Relaxed structures from a DFT study of Cu(acac)2 adsorbed on Al-terminated θ-CuAl2(001) precovered with 1.1 acac per nm²

They can include metastable forms and reference structures, such as a clean host or a free molecule. Learned potentials proposed many of the starting structures, and made any amorphous part.

A slab (Al80C20Cu31H28O8, net moment 1 μB), relaxed in rev-vdW-DF2 with the first 60 atoms held:
167
Lattice="13.5152 0 0 0 13.5152 0 0 0 32.5" pbc="T T F"
Al 2.275 0.068 6
Al 5.474 0.428 6
Al 13.447 2.275 6
Al 3.131 2.635 6
Al 7.681 2.771 6
Al 10.88 3.131 6
Al 5.338 4.978 6
Al 8.537 5.338 6
Al 13.087 5.474 6
Al 2.771 5.834 6
Al 10.744 7.681 6
Al 0.428 8.041 6
Al 4.978 8.177 6
Al 8.177 8.537 6
Al 2.635 10.384 6
Al 5.834 10.744 6
Al 10.384 10.88 6
Al 0.068 11.24 6
Al 8.041 13.087 6
Al 11.24 13.447 6
Cu 0 0 7.218
Cu 9.461 1.352 7.218
Cu 5.406 2.703 7.218
Cu 1.352 4.055 7.218
Cu 10.812 5.406 7.218
Cu 6.758 6.758 7.218
Cu 2.703 8.109 7.218
Cu 12.164 9.461 7.218
Cu 8.109 10.812 7.218
Cu 4.055 12.164 7.218
Al 3.987 0.924 8.435
Al 7.186 1.284 8.435
Al 11.736 1.419 8.435
Al 1.419 1.779 8.435
Al 9.393 3.627 8.435
Al 12.591 3.987 8.435
Al 3.627 4.122 8.435
Al 6.826 4.482 8.435
Al 1.284 6.33 8.435
Al 4.482 6.69 8.435
Al 9.033 6.826 8.435
Al 12.232 7.186 8.435
Al 6.69 9.033 8.435
Al 9.889 9.393 8.435
Al 0.924 9.529 8.435
Al 4.122 9.889 8.435
Al 12.096 11.736 8.435
Al 1.779 12.096 8.435
Al 6.33 12.232 8.435
Al 9.529 12.591 8.435
Cu 0 0 9.653
Cu 9.461 1.352 9.653
Cu 5.406 2.703 9.653
Cu 1.352 4.055 9.653
Cu 10.812 5.406 9.653
Cu 6.758 6.758 9.653
Cu 2.703 8.109 9.653
Cu 12.164 9.461 9.653
Cu 8.109 10.812 9.653
Cu 4.055 12.164 9.653
Al 2.272 0.099 10.783
Al 5.465 0.424 10.838
Al 3.114 2.627 10.821
Al 7.686 2.752 10.834
Al 10.913 3.137 10.781
Al 5.309 4.996 10.817
Al 8.539 5.29 10.753
Al 2.774 5.84 10.77
Al 10.645 7.699 10.776
Al 0.446 7.993 10.816
Al 2.647 10.387 10.832
Al 5.828 10.694 10.771
Al 10.407 10.943 10.758
Al 0.098 11.253 10.811
Al 8.011 13.075 10.818
Al 13.462 2.313 10.905
Al 13.095 5.435 10.886
Al 4.991 8.15 10.924
Al 8.092 8.54 10.938
Al 11.251 13.484 10.851
Cu 9.422 1.326 12.132
Cu 5.404 2.688 12.137
Cu 1.374 4.075 12.081
Cu 10.857 5.433 12.13
Cu 6.764 6.714 12.084
Cu 12.187 9.444 12.141
Cu 8.095 10.766 12.125
Cu 4.035 12.199 12.102
Cu 13.5 0.086 12.164
Cu 2.734 8.123 12.192
Al 3.803 0.979 13.043
Al 11.692 1.631 13.047
Al 3.694 4.248 13.022
Al 6.946 4.412 13.042
Al 12.402 7.165 12.951
Al 9.909 9.356 13
Al 4.308 9.956 13.034
Al 7.123 1.144 13.09
Al 9.475 3.613 13.124
Al 0.991 9.702 13.051
Al 12.086 11.758 13.098
Al 6.302 12.146 13.121
Al 1.774 12.204 13.135
Al 9.58 12.525 13.066
Al 8.965 6.597 13.154
Al 1.674 6.194 13.305
Al 4.553 6.741 13.348
Al 1.333 1.88 13.37
Al 12.695 4.047 13.447
Al 6.654 8.846 13.576
O 0.107 6.59 14.245
O 9.335 8.074 14.242
O 5.465 7.474 14.816
O 0.751 2.632 14.928
C 13.175 5.307 15.004
C 8.065 8.48 15.028
H 11.208 6.183 15.4
H 8.88 10.471 15.421
C 1.324 3.558 15.716
C 0.863 4.841 15.746
C 6.314 6.85 15.682
H 5.328 4.949 15.81
C 7.599 7.278 15.773
H 3.275 2.689 15.896
C 12.07 5.758 15.945
C 8.506 9.587 15.969
C 2.474 3.08 16.548
H 11.703 4.894 16.521
H 1.317 5.531 16.471
C 5.728 5.732 16.48
H 8.263 6.808 16.511
H 7.65 9.917 16.577
H 12.434 6.518 16.66
H 9.303 9.239 16.652
H 6.477 5.283 17.144
H 4.88 6.098 17.082
H 2.153 2.244 17.189
H 2.881 3.883 17.176
H 13.28 4.677 18.758
H 7.801 7.736 18.99
H 12.403 3.254 19.333
C 13.182 3.982 19.606
H 6.966 6.34 19.688
H 0.619 3.459 19.756
C 7.295 7.369 19.896
H 6.419 7.997 20.101
O 11.612 5.323 20.738
C 12.746 4.743 20.835
O 9.313 6.633 20.857
C 8.274 7.352 21.046
H 1.007 4.229 21.918
C 0.065 4.771 21.965
Cu 10.767 6.395 22.109
C 7.996 8.093 22.205
H 7.074 8.672 22.233
C 13.269 5.449 23.154
C 8.835 8.135 23.33
O 12.207 6.128 23.366
O 9.944 7.513 23.451
H 1.613 4.81 24.092
C 0.724 5.414 24.31
H 7.48 9.477 24.38
C 8.438 8.966 24.525
H 1.032 6.441 24.554
H 9.223 9.71 24.723
H 0.216 5.012 25.198
H 8.378 8.319 25.413

A slab (Al80C20Cu31H28O8, net moment 1 μB), relaxed in rev-vdW-DF2 with the first 60 atoms held:
167
Lattice="13.5152 0 0 0 13.5152 0 0 0 32.5" pbc="T T F"
Al 2.275 0.068 6
Al 5.474 0.428 6
Al 13.447 2.275 6
Al 3.131 2.635 6
Al 7.681 2.771 6
Al 10.88 3.131 6
Al 5.338 4.978 6
Al 8.537 5.338 6
Al 13.087 5.474 6
Al 2.771 5.834 6
Al 10.744 7.681 6
Al 0.428 8.041 6
Al 4.978 8.177 6
Al 8.177 8.537 6
Al 2.635 10.384 6
Al 5.834 10.744 6
Al 10.384 10.88 6
Al 0.068 11.24 6
Al 8.041 13.087 6
Al 11.24 13.447 6
Cu 0 0 7.218
Cu 9.461 1.352 7.218
Cu 5.406 2.703 7.218
Cu 1.352 4.055 7.218
Cu 10.812 5.406 7.218
Cu 6.758 6.758 7.218
Cu 2.703 8.109 7.218
Cu 12.164 9.461 7.218
Cu 8.109 10.812 7.218
Cu 4.055 12.164 7.218
Al 3.987 0.924 8.435
Al 7.186 1.284 8.435
Al 11.736 1.419 8.435
Al 1.419 1.779 8.435
Al 9.393 3.627 8.435
Al 12.591 3.987 8.435
Al 3.627 4.122 8.435
Al 6.826 4.482 8.435
Al 1.284 6.33 8.435
Al 4.482 6.69 8.435
Al 9.033 6.826 8.435
Al 12.232 7.186 8.435
Al 6.69 9.033 8.435
Al 9.889 9.393 8.435
Al 0.924 9.529 8.435
Al 4.122 9.889 8.435
Al 12.096 11.736 8.435
Al 1.779 12.096 8.435
Al 6.33 12.232 8.435
Al 9.529 12.591 8.435
Cu 0 0 9.653
Cu 9.461 1.352 9.653
Cu 5.406 2.703 9.653
Cu 1.352 4.055 9.653
Cu 10.812 5.406 9.653
Cu 6.758 6.758 9.653
Cu 2.703 8.109 9.653
Cu 12.164 9.461 9.653
Cu 8.109 10.812 9.653
Cu 4.055 12.164 9.653
Al 2.282 0.05 10.831
Al 5.511 0.432 10.78
Al 13.419 2.294 10.82
Al 3.132 2.587 10.753
Al 10.881 3.136 10.773
Al 5.24 4.999 10.781
Al 8.556 5.292 10.815
Al 10.756 7.685 10.833
Al 0.424 7.997 10.775
Al 5 8.238 10.761
Al 8.204 8.55 10.816
Al 2.607 10.375 10.821
Al 10.381 10.909 10.784
Al 0.061 11.238 10.839
Al 11.222 13.437 10.817
Al 7.691 2.739 10.876
Al 13.1 5.448 10.921
Al 2.685 5.839 10.943
Al 5.847 10.78 10.854
Al 8.059 13.122 10.901
Cu 9.479 1.367 12.081
Cu 5.447 2.738 12.127
Cu 1.357 4.012 12.083
Cu 6.778 6.739 12.145
Cu 2.688 8.066 12.125
Cu 12.149 9.497 12.101
Cu 4.025 12.14 12.132
Cu -0.001 13.501 12.135
Cu 10.839 5.417 12.191
Cu 8.098 10.896 12.168
Al 11.799 1.535 13.022
Al 1.547 1.708 13.04
Al 7.004 4.46 12.953
Al 4.497 6.654 13.01
Al 12.42 7.252 13.03
Al 11.906 11.793 13.039
Al 4.075 0.91 13.126
Al 9.101 6.998 13.053
Al 6.672 9.055 13.098
Al 0.902 9.458 13.125
Al 9.89 9.497 13.137
Al 4.168 9.823 13.071
Al 1.726 11.973 13.095
Al 6.298 12.441 13.053
Al 3.552 3.889 13.163
Al 9.792 3.48 13.315
Al 12.658 4.031 13.34
Al 7.259 1.367 13.407
Al 9.43 12.699 13.384
Al 1.241 6.136 13.592
O 8.219 3.872 14.247
O 3.927 5.366 14.249
O 0.067 4.774 14.801
C 7.781 2.575 14.994
C 2.659 5.778 15.039
O 8.927 13.389 14.984
H 5.813 3.436 15.417
H 3.471 7.77 15.439
C 9.477 0.843 15.728
C 8.997 2.12 15.725
C 0.904 4.151 15.682
H 13.437 2.251 15.79
C 2.188 4.578 15.784
H 11.455 0.037 15.909
C 6.682 3.013 15.949
C 3.106 6.881 15.983
H 9.446 2.829 16.435
H 6.331 2.141 16.523
C 0.302 3.036 16.469
H 2.84 4.118 16.539
C 10.652 0.422 16.562
H 2.256 7.199 16.606
H 7.052 3.769 16.665
H 3.907 6.531 16.658
H 12.952 3.404 17.046
H 11.045 1.251 17.164
H 1.032 2.589 17.156
H 10.364 13.108 17.229
H 1.104 9.596 17.611
H 12.895 9.953 17.935
H 13.506 8.267 17.969
C 0.227 9.314 18.213
C 0.568 9.424 19.681
H 12.592 10.925 20.021
H 5.466 6.017 20.149
O 1.511 8.659 20.079
C 13.38 10.334 20.487
H 4.451 4.765 20.879
C 5.126 5.603 21.11
O 3.4 7.2 21.22
H 5.986 5.227 21.675
C 4.362 6.663 21.867
Cu 2.238 8.596 21.877
C 0.109 10.523 21.856
H 12.028 11.997 22.014
O 0.994 9.911 22.544
C 12.799 11.521 22.631
H 13.464 12.293 23.045
C 4.734 6.98 23.184
H 12.327 11.015 23.486
H 5.582 6.451 23.616
O 3.072 8.634 23.619
C 4.083 7.938 23.976
C 4.57 8.201 25.38
H 4.849 9.261 25.471
H 5.427 7.574 25.65
H 3.748 8.024 26.09

A slab (Al80C10Cu30H14O4), relaxed in rev-vdW-DF2 with the first 60 atoms held:
138
Lattice="13.5152 0 0 0 13.5152 0 0 0 25" pbc="T T F"
Al 2.275 0.068 6
Al 5.474 0.428 6
Al 13.447 2.275 6
Al 3.131 2.635 6
Al 7.681 2.771 6
Al 10.88 3.131 6
Al 5.338 4.978 6
Al 8.537 5.338 6
Al 13.087 5.474 6
Al 2.771 5.834 6
Al 10.744 7.681 6
Al 0.428 8.041 6
Al 4.978 8.177 6
Al 8.177 8.537 6
Al 2.635 10.384 6
Al 5.834 10.744 6
Al 10.384 10.88 6
Al 0.068 11.24 6
Al 8.041 13.087 6
Al 11.24 13.447 6
Cu 0 0 7.218
Cu 9.461 1.352 7.218
Cu 5.406 2.703 7.218
Cu 1.352 4.055 7.218
Cu 10.812 5.406 7.218
Cu 6.758 6.758 7.218
Cu 2.703 8.109 7.218
Cu 12.164 9.461 7.218
Cu 8.109 10.812 7.218
Cu 4.055 12.164 7.218
Al 3.987 0.924 8.435
Al 7.186 1.284 8.435
Al 11.736 1.419 8.435
Al 1.419 1.779 8.435
Al 9.393 3.627 8.435
Al 12.591 3.987 8.435
Al 3.627 4.122 8.435
Al 6.826 4.482 8.435
Al 1.284 6.33 8.435
Al 4.482 6.69 8.435
Al 9.033 6.826 8.435
Al 12.232 7.186 8.435
Al 6.69 9.033 8.435
Al 9.889 9.393 8.435
Al 0.924 9.529 8.435
Al 4.122 9.889 8.435
Al 12.096 11.736 8.435
Al 1.779 12.096 8.435
Al 6.33 12.232 8.435
Al 9.529 12.591 8.435
Cu 0 0 9.653
Cu 9.461 1.352 9.653
Cu 5.406 2.703 9.653
Cu 1.352 4.055 9.653
Cu 10.812 5.406 9.653
Cu 6.758 6.758 9.653
Cu 2.703 8.109 9.653
Cu 12.164 9.461 9.653
Cu 8.109 10.812 9.653
Cu 4.055 12.164 9.653
Al 5.294 4.992 10.749
Al 2.277 0.099 10.818
Al 5.485 0.436 10.82
Al 13.405 2.306 10.786
Al 3.138 2.64 10.841
Al 8.522 5.3 10.843
Al 13.082 5.507 10.797
Al 2.791 5.86 10.81
Al 10.717 7.692 10.79
Al 0.433 8.031 10.822
Al 2.6 10.415 10.782
Al 5.834 10.703 10.823
Al 10.385 10.928 10.781
Al 0.068 11.277 10.832
Al 7.999 13.088 10.783
Al 7.669 2.761 10.896
Al 10.841 3.137 10.882
Al 4.992 8.148 10.889
Al 8.162 8.522 10.87
Al 11.216 13.475 10.85
Cu 9.389 1.351 12.074
Cu 5.405 2.719 12.117
Cu 1.403 4.086 12.098
Cu 6.744 6.729 12.087
Cu 2.731 8.131 12.122
Cu 12.226 9.491 12.1
Cu 4.072 12.155 12.138
Cu 13.458 0.051 12.163
Cu 10.742 5.402 12.208
Cu 8.066 10.786 12.159
Al 12.685 4.007 13.033
Al 3.695 4.31 13.036
Al 6.841 4.504 13.037
Al 10.002 9.439 13.031
Al 4.264 9.875 12.983
Al 3.935 0.948 13.093
Al 1.429 1.807 13.096
Al 1.228 6.374 13.081
Al 12.222 7.212 13.106
Al 0.988 9.641 13.052
Al 11.96 11.787 13.074
Al 1.77 12.139 13.114
Al 6.386 12.412 13.052
Al 9.453 12.633 13.112
Al 11.677 1.538 13.191
Al 9.041 6.96 13.192
Al 7.178 1.374 13.371
Al 9.639 3.513 13.366
Al 4.512 6.77 13.371
Al 7.027 8.908 13.379
O 8.074 3.843 14.327
O 5.455 9.232 14.313
O 10.56 2.486 14.662
O 7.934 7.877 14.677
C 7.548 2.581 15.025
C 4.912 7.981 15.014
H 5.565 3.473 15.249
H 2.943 8.902 15.239
C 9.915 1.862 15.715
C 7.275 7.255 15.725
C 8.579 1.941 15.879
C 6.355 3.01 15.863
C 5.937 7.332 15.871
C 3.732 8.441 15.856
H 11.393 0.344 16.045
H 8.752 5.744 16.106
H 5.907 2.128 16.349
H 3.278 7.576 16.364
C 10.849 1.121 16.614
H 6.654 3.727 16.648
C 8.202 6.534 16.648
H 4.051 9.17 16.622
H 8.173 1.416 16.749
H 5.523 6.813 16.741
H 11.605 1.8 17.038
H 8.95 7.228 17.065
H 10.308 0.63 17.433
H 7.654 6.063 17.474
